Relaxed structures: amorphous C54H46 at 2.065 g/cm³

A learned potential made each cell by melting and quenching, and DFT then relaxed it at 0 K.

A cell of the glass, at a fixed density (C80H68), relaxed in r2SCAN+rVV10:
148
Lattice="9.3895 0 0 0 9.3895 0 0 0 9.3895" pbc="T T T"
H 4.571 1.825 0.001
C 0.967 9.346 0.021
H 1.469 2.265 0.136
C 7.715 1.376 0.204
H 6.712 4.553 0.214
C 2.248 0.538 0.285
C 3.629 6.464 0.266
C 8.286 6.839 0.303
C 2.413 7.014 0.29
C 8.653 5.417 0.368
C 5.818 7.878 0.417
H 1.542 5.03 0.501
H 3.346 3.456 0.744
H 0.261 3.187 0.874
H 7.921 3.515 0.888
C 7.573 4.537 0.878
C 5.814 9.323 0.931
H 4.781 0.261 0.951
H 0.114 5.343 1.021
C 7.096 7.287 0.996
H 2.273 7.838 0.961
H 6.319 2.723 1.132
C 4.612 7.21 1.113
H 8.13 1.572 1.173
C 0.206 8.981 1.15
H 4.708 4.841 1.346
C 8.575 7.881 1.357
C 2.671 0.954 1.487
H 4.009 8.043 1.459
H 3.636 1.414 1.609
H 4.735 2.685 1.747
H 2.284 5.705 1.887
C 5.77 2.749 2.059
H 7.487 0.157 2.177
C 7.142 4.977 2.234
C 6.699 6.456 2.202
H 0.297 4.562 2.314
C 0.683 0.018 2.433
C 6.419 0.12 2.358
H 3.364 3.481 2.409
C 4.78 5.015 2.413
C 5.171 6.525 2.377
H 1.437 3.266 2.529
C 1.886 0.8 2.642
H 8.23 3.158 2.667
C 5.96 4.129 2.744
H 8.978 1.582 2.794
C 2.282 5.204 2.842
C 6.05 1.525 2.934
C 1.13 4.238 2.916
H 7.997 4.902 2.902
H 9.247 6.591 2.944
C 8.69 7.535 2.853
C 3.54 4.399 2.963
C 7.289 7.25 3.346
H 4.139 8.251 3.271
C 8.415 2.37 3.377
C 4.991 7.608 3.48
C 6.3 8.432 3.511
C 0.097 8.634 3.491
H 5.165 1.364 3.555
H 3.396 1.874 3.615
H 2.84 7.099 3.729
C 2.476 1.329 3.759
C 7.218 1.692 3.8
H 5.997 3.952 3.821
C 2.197 6.248 3.924
H 3.704 4.038 3.975
H 1.196 6.655 3.959
C 0.641 4.087 4.317
H 6.523 5.553 4.324
H 0.747 2.03 4.536
C 9.348 2.757 4.506
H 9.32 4.892 4.518
C 7.209 6.357 4.547
H 4.837 7.186 4.46
H 3.591 0.116 4.619
H 8.179 5.891 4.693
H 2.148 1.316 4.774
H 7.489 4.143 4.77
H 4.62 5.457 4.795
C 0.395 8.812 4.786
C 7.244 0.873 4.932
C 6.615 9.045 4.883
H 0.992 0.265 5.06
H 2.463 3.451 5.188
H 5.166 1.698 5.264
C 1.739 4.265 5.347
C 2.481 5.604 5.254
H 4.776 8.674 5.477
C 3.947 5.513 5.64
C 3.985 9.365 5.625
H 8.557 7.388 5.705
H 2.304 8.146 5.705
C 8.649 2.701 5.821
H 6.489 3.19 5.817
C 7.447 3.708 5.751
C 6.749 6.868 5.834
H 0.821 7.122 5.948
C 0.07 7.915 5.909
C 4.511 1.328 6.045
H 3.671 2.027 6.027
H 2.046 6.247 6.008
C 6.499 8.204 6.046
C 7.941 1.417 6.055
H 4.152 4.636 6.247
H 4.239 6.373 6.234
C 2.94 8.636 6.426
C 1.16 4.058 6.683
H 1.91 1.087 6.825
C 7.525 4.745 6.826
H 8.534 5.173 6.785
C 6.674 5.943 6.838
C 0.206 3.123 6.911
H 3.389 7.853 7.045
C 7.579 1.246 7.327
H 3.915 3.446 7.264
C 9.349 8.476 7.275
C 2.207 0.167 7.356
C 5.184 1.517 7.403
H 5.668 2.5 7.367
C 6.213 8.574 7.394
H 2.501 5.468 7.544
H 2.431 2.687 7.636
H 8.375 8.369 7.715
C 6.344 0.589 7.845
H 7.46 4.239 7.783
C 1.559 4.976 7.766
H 0.827 5.8 7.763
C 5.932 6.254 7.963
C 0.94 9.036 8.002
C 3.386 2.952 8.068
H 5.531 4.178 8.056
C 9.318 2.727 8.231
C 5.854 7.624 8.322
C 4.097 1.684 8.424
C 8.274 1.877 8.398
C 3.151 0.495 8.511
C 5.216 5.131 8.461
H 3.768 8.985 8.643
H 8.418 7.257 8.714
H 8.951 5.078 8.782
C 1.711 4.315 9.116
C 4.021 5.189 9.066
H 1.548 6.729 9.114
C 3.162 3.947 9.179
C 6.601 0.678 9.34
C 0.82 3.11 9.338

A cell of the glass, at a fixed density (C80H68), relaxed in r2SCAN+rVV10:
148
Lattice="9.3895 0 0 0 9.3895 0 0 0 9.3895" pbc="T T T"
C 8.193 0.279 0.133
C 8.475 6.257 0.073
H 3.268 8.892 0.208
H 3.251 3.505 0.253
H 4.503 5.688 0.253
H 6.429 1.592 0.464
C 7.737 7.321 0.522
C 0.994 4.152 0.631
C 8.017 5.047 0.558
C 5.437 8.306 0.702
C 2.314 8.776 0.703
H 8.207 2.345 0.825
C 2.481 6.152 0.918
C 8.471 8.532 0.872
C 6.411 7.176 0.985
H 4.51 7.806 0.977
C 9.037 4.233 1.241
C 6.833 4.849 1.24
H 3.547 1.924 1.277
H 4.315 0.465 1.46
C 6.241 1.326 1.49
C 5.963 5.924 1.451
C 2.223 7.488 1.543
C 5.335 0.148 1.564
C 1.962 0.555 1.569
H 4.945 3.046 1.647
C 8.29 3.027 1.647
C 2.609 1.702 1.742
C 1.946 4.017 1.759
C 0.055 8.489 1.833
H 7.191 1.028 1.937
H 9.352 1.168 1.909
C 2.747 5.075 1.895
C 6.963 3.608 2.089
H 0.422 6.395 2.067
C 0.628 0.386 2.224
C 5.803 2.613 2.161
H 9.175 4.793 2.189
C 0.872 7.352 2.309
H 3.015 7.601 2.291
H 8.765 2.529 2.467
C 2.059 2.809 2.585
C 5.073 5.647 2.62
H 5.397 9.178 2.561
C 3.866 5.049 2.761
H 7.425 8.251 2.761
H 1.077 2.463 2.874
H 7.74 6.017 2.949
H 7.186 3.961 3.097
H 5.784 7.782 3.145
H 5.499 2.457 3.201
H 0.705 0.469 3.304
H 4.322 0.948 3.366
C 6.794 7.827 3.534
H 7.83 1.999 3.677
C 2.851 3.049 3.827
H 0.302 3.55 3.841
C 7.15 6.385 3.789
C 1.22 7.463 3.774
H 2.274 7.702 3.847
H 2.932 0.142 3.925
C 5.88 5.603 3.897
H 4.439 8.637 3.918
C 3.647 4.209 3.952
C 4.003 0.224 4.096
H 6.137 4.57 4.118
H 0.683 8.33 4.13
H 6.49 0.411 4.195
H 0.147 5.715 4.471
C 6.819 8.856 4.631
C 8.217 2.12 4.683
H 7.748 6.194 4.653
C 9.379 3.137 4.792
C 0.956 6.373 4.779
H 4.342 6.855 4.787
H 1.405 0.557 4.85
H 1.846 5.752 4.931
C 2.525 2.381 5.005
H 6.378 3.232 5.013
C 4.902 5.935 5.012
C 8.796 0.811 5.128
C 4.041 4.751 5.132
C 8.209 8.99 5.128
H 9.04 4.011 5.338
H 2.106 8.444 5.401
C 4.236 0.7 5.462
C 0.763 0.98 5.628
C 1.139 2.445 5.573
C 7.046 2.563 5.556
H 6.436 1.703 5.813
C 8.648 7.79 5.827
C 6.02 8.548 5.841
C 3.39 1.703 5.893
H 5.408 6.119 5.934
H 3.876 4.268 6.084
C 0.572 7.133 6.067
C 5.038 0.011 6.34
H 1.806 4.221 6.322
C 1.619 8.195 6.33
H 6.357 4.948 6.535
C 7.712 7.053 6.472
H 3.199 6.875 6.617
C 6.455 7.579 6.659
C 1.089 0.132 6.831
C 7.538 3.23 6.839
C 1.482 3.295 6.811
C 7.379 4.703 6.788
C 8.196 5.766 6.886
H 8.577 2.958 6.968
H 0.878 5.231 6.981
H 8.354 0.203 7.177
C 0.24 6.055 7.179
C 2.694 7.67 7.157
C 3.348 1.889 7.291
H 1.882 0.594 7.398
H 0.592 3.538 7.385
H 2.662 5.414 7.414
H 3.392 8.448 7.395
H 4.724 6.812 7.465
C 9.281 0.053 7.717
C 2.565 2.874 7.718
C 5.03 0.171 7.801
C 5.657 7.237 7.816
H 7.078 1.515 7.9
C 6.846 2.57 8.001
C 5.392 2.696 8.118
H 2.289 7.295 8.065
H 9.204 8.44 8.098
C 4.48 1.487 8.187
C 4.762 3.842 8.296
H 5.306 4.77 8.313
H 6.146 6.475 8.401
H 8.967 2.022 8.484
C 2.737 5.177 8.464
C 3.293 3.814 8.598
C 5.381 8.501 8.582
C 0.399 6.343 8.727
C 9.245 1.046 8.858
H 7.296 2.972 8.905
H 3.759 7.067 8.877
H 0.741 7.358 8.853
H 7.274 0.209 8.961
H 4.078 1.444 9.194
C 1.474 5.444 9.332
C 3.575 6.108 9.292
H 1.583 8.761 9.286
H 0.8 1.147 9.373
H 1.059 3.292 9.35

A cell of the glass, at a fixed density (C80H68), relaxed in r2SCAN+rVV10:
148
Lattice="9.3895 0 0 0 9.3895 0 0 0 9.3895" pbc="T T T"
H 3.062 1.108 0.124
C 4.722 7.964 0.105
C 4.027 1.59 0.227
C 3.017 5.768 0.165
H 6.793 7.638 0.188
C 8.438 1.428 0.289
C 3.937 3.094 0.297
H 9.018 5.7 0.271
H 4.091 5.879 0.289
H 1.657 8.979 0.376
C 5.348 3.602 0.496
H 8.93 7.515 0.508
H 6.365 1.306 0.681
H 7.78 4.034 0.679
C 0.275 2.151 0.794
C 8.648 6.534 0.842
C 2.012 8.119 0.925
H 4.527 1.217 1.115
H 0.931 1.434 1.305
C 7.267 1.371 1.276
H 0.675 4.158 1.309
C 2.625 4.933 1.289
C 3.114 3.688 1.375
H 5.297 5.448 1.36
H 1.139 7.744 1.439
C 4.501 8.087 1.578
C 0.067 3.357 1.683
C 8.04 3.806 1.706
H 3.065 0.27 1.843
C 5.773 3.257 1.782
H 5.179 8.915 1.843
H 7.258 0.502 1.924
C 3.077 8.578 1.863
C 8.027 6.353 2.025
C 7.101 2.698 2.119
H 0.952 5.928 2.113
H 9.106 0.362 2.418
C 1.939 5.577 2.412
C 5.087 5.745 2.358
C 7.793 5.046 2.54
H 6.709 7.957 2.488
H 3.088 2.01 2.621
H 2.504 6.484 2.645
C 4.788 7.013 2.585
H 8.382 8.328 2.578
C 3.302 3.072 2.682
H 0.424 3.19 2.69
C 7.662 7.568 2.844
C 4.854 3.298 2.929
H 0.86 7.74 2.917
H 2.81 8.294 2.861
H 4.132 0.908 3.02
H 0.243 1.712 3.324
H 2.309 0.561 3.384
C 9.104 0.766 3.434
C 4.949 4.741 3.38
H 5.61 0.272 3.601
C 7.041 2.423 3.656
C 1.896 4.809 3.652
C 4.824 0.981 3.835
C 2.555 3.672 3.818
C 5.485 2.338 3.91
C 7.622 4.957 3.898
C 7.778 1.142 4.004
C 4.685 7.474 3.965
C 0.883 7.851 3.986
H 3.794 8.059 4.096
H 5.504 8.159 4.146
C 7.611 7.38 4.337
H 1.875 7.577 4.339
C 1.91 0.571 4.386
H 0.222 7.108 4.394
C 0.584 9.29 4.351
H 1.431 5.299 4.492
H 1.749 1.62 4.571
C 7.473 3.64 4.554
C 4.689 5.064 4.649
H 0.179 3.491 4.653
C 7.702 6.059 4.775
H 5.306 2.728 4.89
C 7.302 0.402 5.026
H 3.524 2.269 5.017
C 4.204 0.524 5.129
C 4.748 6.469 5.07
C 3.007 3.203 5.157
C 2.903 0.029 5.342
C 8.732 3.475 5.346
H 6.679 3.778 5.295
C 7.46 8.398 5.279
H 0.153 9.347 5.342
C 3.996 4.231 5.671
H 5.643 6.651 5.654
H 1.109 2.444 5.819
H 3.924 6.66 5.75
H 6.426 2.121 5.943
H 8.724 2.507 5.853
C 5.169 0.381 6.116
C 6.482 1.06 6.083
H 3.359 5.005 6.085
C 1.993 2.885 6.237
C 7.916 5.786 6.22
C 8.863 4.615 6.4
C 0.861 5.116 6.458
C 1.293 6.374 6.485
H 2.358 6.528 6.573
C 2.567 8.755 6.568
H 6.963 5.487 6.677
C 4.822 3.771 6.826
C 0.452 7.456 6.805
C 7.469 8.144 6.769
H 3.154 1.175 6.921
H 4.995 2.717 7
C 8.404 7.013 7.042
C 4.983 8.734 6.967
H 6.963 0.963 7.06
C 1.664 4.077 7.075
C 1.128 8.622 7.133
H 7.967 9.021 7.158
C 2.52 1.947 7.26
C 3.684 8.351 7.33
H 2.606 4.47 7.416
H 5.014 5.708 7.474
H 5.875 6.951 7.454
C 6.141 8 7.536
H 8.169 3.087 7.721
C 5.264 4.678 7.7
C 8.733 4.012 7.79
H 3.172 2.53 7.866
C 0.665 0.269 8.076
C 1.408 1.513 8.125
H 8.319 6.717 8.093
C 0.808 3.831 8.31
H 8.184 4.684 8.432
H 2.977 5.237 8.613
H 1.662 7.047 8.566
C 3.665 7.803 8.652
H 4.641 1.294 8.761
H 3.609 3.533 8.762
C 8.919 0.224 8.87
H 8.011 2.078 8.906
C 0.958 2.503 8.92
H 8.31 8.736 8.887
C 5.886 4.445 8.957
H 1.007 4.664 8.985
C 6.093 8.271 9.017
H 6.348 9.305 9.231
H 6.631 5.17 9.275
C 2.476 7.153 9.262

A cell of the glass, at a fixed density (C79H68), relaxed in r2SCAN+rVV10:
147
Lattice="9.3528 0 0 0 9.3528 0 0 0 9.3528" pbc="T T T"
H 0.312 0.846 0.22
H 5.6 3.127 0.332
C 5.637 5.242 0.275
H 2.697 1.92 0.407
H 4.027 3.841 0.403
H 5.979 0.634 0.452
C 8.775 6.287 0.503
C 3.339 7.614 0.525
H 6.949 2.08 0.627
H 4.923 6.015 0.558
H 6.039 7.624 0.575
C 5.044 3.941 0.777
H 6.573 5.414 0.795
C 7.983 2.012 0.921
C 8.508 3.413 0.902
C 1.543 4.069 0.973
H 1.276 7.833 0.986
H 3.999 0.948 1.103
H 9.257 5.519 1.08
C 2.235 8.304 1.119
C 7.881 8.486 1.214
C 3.037 1.405 1.291
C 0.487 3.473 1.541
H 7.819 4.03 1.488
H 2.471 4.105 1.522
C 8.091 7.188 1.466
H 5.567 1.811 1.615
H 1.086 0.626 1.701
C 2.118 0.318 1.79
H 4.792 8.747 1.893
C 3.195 7.376 1.952
H 6.295 0.196 2.083
H 3.179 2.146 2.057
C 7.359 0.065 2.262
C 7.928 1.479 2.314
C 5.076 3.738 2.268
H 5.57 6.511 2.261
H 0.52 7.874 2.422
C 5.559 2.337 2.561
H 4.072 3.881 2.644
H 7.359 5.574 2.665
C 4.349 8.129 2.671
C 0.608 2.77 2.812
H 5.699 4.469 2.787
C 7.849 6.547 2.817
C 2.222 6.581 2.806
C 0.858 6.966 2.873
C 9.198 1.675 3.057
H 4.856 1.765 3.141
C 5.43 7.126 3.147
C 6.925 2.282 3.171
H 2.636 3.211 3.193
C 2.438 0.17 3.256
H 7.329 3.274 3.382
C 9.209 6.205 3.402
H 3.536 5.179 3.467
C 2.527 5.515 3.543
C 7.496 8.744 3.522
C 3.611 8.962 3.626
C 1.686 3.231 3.717
C 6.881 7.424 3.666
H 4.977 6.443 3.856
H 6.855 1.778 4.129
C 0.07 0.761 4.231
C 1.533 0.479 4.333
C 8.518 8.934 4.338
H 3.746 2.172 4.367
C 1.584 4.66 4.364
C 0.127 5.184 4.361
H 1.804 2.532 4.523
H 3.983 4.11 4.481
H 5.209 1.439 4.914
C 3.987 8.821 5.035
H 0.99 7.094 5.143
C 7.195 7.097 5.134
H 5.063 8.703 5.076
H 8.022 1.929 5.242
C 8.427 4.858 5.233
C 4.267 1.85 5.255
C 7.199 5.627 5.266
C 9.013 1.578 5.437
H 4.319 6.386 5.431
H 3.514 7.889 5.356
H 0.302 2.444 5.468
C 3.804 4.278 5.531
C 6.025 4.968 5.505
C 2.022 0.631 5.559
H 6.554 0.635 5.613
C 8.438 8.046 5.556
C 2.291 4.445 5.743
H 6.337 7.404 5.72
C 3.489 0.656 5.83
C 6.014 3.627 5.944
C 4.665 5.475 5.904
C 0.407 7.394 6.003
C 4.592 3.09 6.091
H 1.869 3.56 6.233
C 8.367 3.932 6.3
H 2.086 5.292 6.394
C 6.65 0.148 6.578
C 7.191 3.223 6.577
H 0.194 6.495 6.585
H 6.003 8.638 6.569
C 9.084 0.835 6.74
C 8.088 9.001 6.736
C 1.222 0.385 6.798
H 9.295 3.659 6.761
C 1.338 8.241 6.812
H 4.391 8.078 6.978
C 3.555 0.559 7.353
C 4.635 5.621 7.42
H 2.501 6.624 7.382
C 2.413 7.697 7.366
C 4.379 2.809 7.54
C 6.199 1 7.727
C 7.202 2.226 7.704
H 6.797 5.177 7.715
H 4.379 6.62 7.731
C 3.646 8.454 7.687
H 3.362 3.027 7.839
H 3.789 5.074 7.843
C 2.135 0.953 7.853
C 4.691 1.411 7.909
C 8.634 1.721 7.922
H 1.96 2.024 7.945
H 9.311 2.568 8.002
H 7.831 7.314 8.011
H 5.028 3.469 8.077
C 8.303 8.288 8.053
C 5.819 5.265 8.171
H 6.073 7.438 8.209
H 0.011 8.111 8.18
H 2.291 4.115 8.356
H 6.947 2.877 8.534
H 0.667 4.752 8.457
H 1.945 0.478 8.805
C 6.386 0.09 8.967
H 4.566 1.387 8.981
C 1.614 4.687 8.989
C 4.229 8.065 8.982
C 5.685 8.075 9.013
H 2.04 5.694 9.061
H 8.127 5.814 9.12
C 7.852 9.119 9.225
C 8.642 1.066 9.279
H 8.51 3.825 9.25
H 0.208 6.782 9.302

A cell of the glass, at a fixed density (C80H68), relaxed in r2SCAN+rVV10:
148
Lattice="9.3895 0 0 0 9.3895 0 0 0 9.3895" pbc="T T T"
C 1.261 0.7 0.008
C 5.685 1.009 0.191
H 2.059 5.555 0.238
C 5.016 6.822 0.207
C 7.268 2.819 0.337
H 1.678 3.07 0.286
H 8.366 7.819 0.438
H 1.37 7.46 0.505
C 4.522 0.237 0.608
C 5.944 2.25 0.632
C 3.068 5.332 0.594
H 5.628 4.867 0.701
H 7.645 4.866 0.715
C 8.176 5.791 0.811
H 5.82 7.229 0.814
C 9.019 8.549 0.873
H 3.836 0.901 1.059
C 3.771 6.592 1.11
H 3.116 7.444 1.114
C 2.317 3.038 1.153
H 9.171 3.188 1.195
H 0.663 4.92 1.23
H 7.462 6.506 1.191
C 1.829 0.682 1.312
H 5.212 2.761 1.257
C 8.145 2.88 1.358
C 0.904 7.842 1.429
H 4.822 8.91 1.376
H 7.261 0.15 1.467
C 3.023 4.165 1.538
C 2.455 1.815 1.834
C 9.321 5.544 1.75
H 8.725 0.943 1.894
C 8.251 9.37 1.877
C 1.794 8.89 2.017
H 6.231 4.301 2.167
C 0.691 6.68 2.318
H 6.713 2.111 2.486
C 4.314 6.464 2.456
H 6.471 7.741 2.484
H 0.501 1.791 2.583
H 8.979 4.914 2.557
H 5.936 0.693 2.713
C 7.541 2.743 2.747
C 3.726 4.136 2.718
C 3.312 1.648 2.944
H 1.294 3.785 2.897
H 4.755 7.36 2.852
C 6.81 4.037 3.041
H 7.771 6.725 3.07
C 2.613 8.705 3.12
C 4.358 5.323 3.151
H 7.401 4.902 3.3
C 7.208 7.624 3.273
C 8.094 8.85 3.278
C 3.571 0.356 3.437
C 0.355 1.999 3.624
C 3.616 2.949 3.641
C 1.17 6.644 3.574
H 9.084 8.615 3.673
C 6.003 0.799 3.793
H 6.103 3.886 3.836
C 8.241 1.943 3.932
C 1.068 3.372 3.875
H 5.805 1.844 4.007
H 4.866 5.321 4.103
C 2.115 7.682 4.124
C 7.508 0.567 4.178
H 0.833 1.195 4.159
H 6.669 7.449 4.203
C 4.789 0.062 4.342
H 4.489 2.903 4.289
H 4.974 8.387 4.282
H 2.279 0.549 4.635
C 2.421 3.214 4.593
C 0.241 4.418 4.559
C 0.401 5.813 4.553
H 4.111 7.013 4.61
H 1.458 8.284 4.775
H 2.62 4.204 5.021
C 3.144 7.078 5.064
C 8.516 3.946 5.202
H 2.85 6.043 5.246
C 8.352 2.558 5.279
C 8.894 6.529 5.349
H 6.034 3.219 5.358
H 9.012 7.6 5.368
C 7.768 0.023 5.562
H 7.45 8.395 5.627
C 2.218 0.734 5.675
C 4.628 0.412 5.798
C 2.305 2.293 5.817
C 7.496 4.647 5.757
H 4.153 4.746 5.774
H 4.673 1.503 5.9
C 7.735 5.98 5.946
H 1.227 0.411 5.957
C 6.223 3.967 6.132
C 5.143 5.005 6.09
H 1.289 2.548 6.159
H 5.484 0.031 6.353
C 3.26 7.739 6.419
C 3.316 9.347 6.399
C 8.629 2.013 6.48
H 1.186 7.377 6.55
C 8.436 0.586 6.596
C 5.387 6.234 6.61
H 3.822 3.559 6.78
C 6.758 6.615 6.776
C 3.228 2.676 6.868
H 6.245 2.042 7.128
H 0.194 4.834 7.1
C 4.51 7.263 7.086
C 2.05 7.2 7.173
H 0.725 8.965 7.237
H 2.122 6.117 7.267
C 6.301 3.09 7.418
H 1.345 1.36 7.455
H 1.493 3.769 7.62
H 9.18 6.927 7.586
C 7.193 7.622 7.602
C 8.86 2.839 7.737
C 8.545 7.79 7.674
C 9.136 9.108 7.683
C 3.245 0.386 7.831
C 0.446 4.029 7.782
H 3.605 5.363 7.891
C 3.299 1.903 8.042
H 5.419 3.277 8.01
C 2.018 1.127 8.247
H 1.875 7.624 8.156
C 7.504 3.318 8.314
C 6.26 8.471 8.263
H 7.61 4.402 8.383
C 4.869 7.861 8.39
H 9.229 2.144 8.48
H 6.066 5.296 8.459
H 7.555 0.71 8.637
H 3.882 3.838 8.705
C 6.58 0.283 8.772
H 0.387 4.443 8.789
C 3.934 4.901 8.816
H 3.886 2.208 8.886
C 3.875 8.898 8.863
C 0.127 0.029 9.132
C 5.297 5.404 9.203
H 8.5 6.1 9.216
H 3.032 8.359 9.277

A cell of the glass, at a fixed density (C80H68), relaxed in r2SCAN+rVV10:
148
Lattice="9.3895 0 0 0 9.3895 0 0 0 9.3895" pbc="T T T"
C 9.213 2.813 0.156
C 4.88 3.966 0.285
H 9.078 7.109 0.331
H 1.965 3.3 0.372
C 7.259 4.348 0.439
H 2.169 5.951 0.393
C 2.906 6.754 0.405
H 4.642 8.728 0.448
C 5.677 6.266 0.522
C 6.661 8.591 0.609
C 1.006 8.681 0.557
H 3.092 8.708 0.682
C 2.389 1.243 0.908
C 5.189 1.255 1.042
H 6.188 1.696 0.954
C 2.342 8.019 1.01
C 4.205 6.231 1.126
C 9.22 7.839 1.111
C 1.171 0.64 1.203
H 2.936 4.43 1.23
C 3.975 4.711 1.23
C 5.36 9.091 1.179
H 7.913 1.784 1.408
H 6.272 6.215 1.434
C 8.863 2.306 1.565
C 7.831 8.429 1.584
C 4.912 3.614 1.741
C 2.976 2.073 1.846
C 7.256 3.958 1.824
H 7.922 0.06 1.925
C 4.406 2.141 2.045
H 9.045 5.875 1.975
H 1.519 3.529 2.178
C 0.362 1.242 2.263
H 9.327 4.271 2.288
C 8.541 3.526 2.397
C 9.169 6.863 2.407
C 4.883 8.425 2.443
C 6.142 3.674 2.523
C 4.331 6.955 2.466
C 2.28 8.24 2.48
H 3.985 8.993 2.511
H 9.105 0.521 2.74
H 1.257 8.232 2.736
H 2.562 9.257 2.719
C 2.125 2.823 2.761
H 1.952 5.448 2.792
C 7.859 7.51 2.838
H 7.01 6.841 2.914
H 4.989 6.296 3.036
H 6.858 1.831 3.154
C 3.033 7.226 3.238
H 3.386 4.426 3.292
C 1.157 1.854 3.378
H 8.439 3.31 3.451
H 6.523 9.303 3.469
C 4.782 1.987 3.551
C 6.17 2.579 3.597
C 2.002 6.196 3.589
C 0.578 6.701 3.721
C 5.567 8.871 3.732
C 2.865 3.611 3.774
H 7.356 5.337 3.905
H 1.686 1.095 3.959
H 0.694 8.787 4.023
H 0.485 2.35 4.061
H 3.693 0.327 4.205
C 4.731 0.63 4.242
H 0.034 5.863 4.182
H 3.397 7.633 4.17
C 8.147 8.139 4.24
H 7.987 9.221 4.191
H 0.903 4.135 4.409
H 5.499 6.825 4.387
C 3.859 2.792 4.466
C 0.247 7.966 4.57
C 1.921 4.167 4.786
C 5.765 7.785 4.8
H 5.933 5.079 4.868
C 7.027 5.127 4.922
C 2.312 5.579 4.917
H 2.508 8.982 4.896
C 6.639 2.69 5.023
H 3.297 2.104 5.098
H 4.432 3.418 5.153
H 3.372 5.666 5.181
C 7.522 3.776 5.342
C 7.194 7.665 5.329
H 8.815 1.515 5.528
C 5.074 0.923 5.634
H 5.084 7.919 5.644
H 1.949 3.609 5.713
H 1.735 6.099 5.671
C 7.446 6.235 5.849
C 6.157 1.81 5.94
C 8.713 3.576 5.904
H 2.796 7.584 5.877
C 2.335 8.573 5.882
H 0.475 0.103 5.956
H 8.542 6.186 5.959
C 0.808 8.456 5.993
H 7.76 0.174 6.102
H 9.345 4.423 6.07
H 0.942 2.174 6.171
C 9.244 2.237 6.222
C 7.407 8.618 6.487
C 4.373 0.559 6.74
H 6.431 8.802 6.899
C 3.074 9.374 6.903
H 3.207 2.584 7.053
H 5.791 4.277 7.063
H 8.964 1.908 7.22
H 4.109 5.448 7.163
C 6.912 6.054 7.236
C 6.394 1.749 7.417
C 3.359 4.717 7.446
H 1.881 6.138 7.427
C 0.377 8.03 7.414
C 2.103 5.111 7.639
H 7.337 1.257 7.651
C 3.681 3.335 7.676
C 6.166 5.057 7.71
H 8.869 5.597 7.663
H 0.695 7.027 7.663
C 8.234 8.154 7.653
C 5.222 0.903 7.929
H 6.463 2.727 7.886
C 2.472 0.148 8.137
C 1.064 4.345 8.203
C 9.168 4.75 8.22
H 0.434 0.539 8.304
C 7.432 6.994 8.258
H 5.587 9.338 8.263
H 1.595 2.313 8.404
H 5.457 7.75 8.425
C 1.056 9.028 8.412
H 8.179 8.97 8.366
C 4.329 2.959 8.775
H 3.129 6.989 8.751
H 8.795 2.044 8.881
H 8.032 6.417 8.946
C 1.215 3.126 9.01
C 3.105 0.886 9.143
C 4.472 1.499 9.073
C 6.253 7.433 9.114
C 8.416 4.037 9.173
C 5.997 4.922 9.207
H 7.013 0.011 9.356
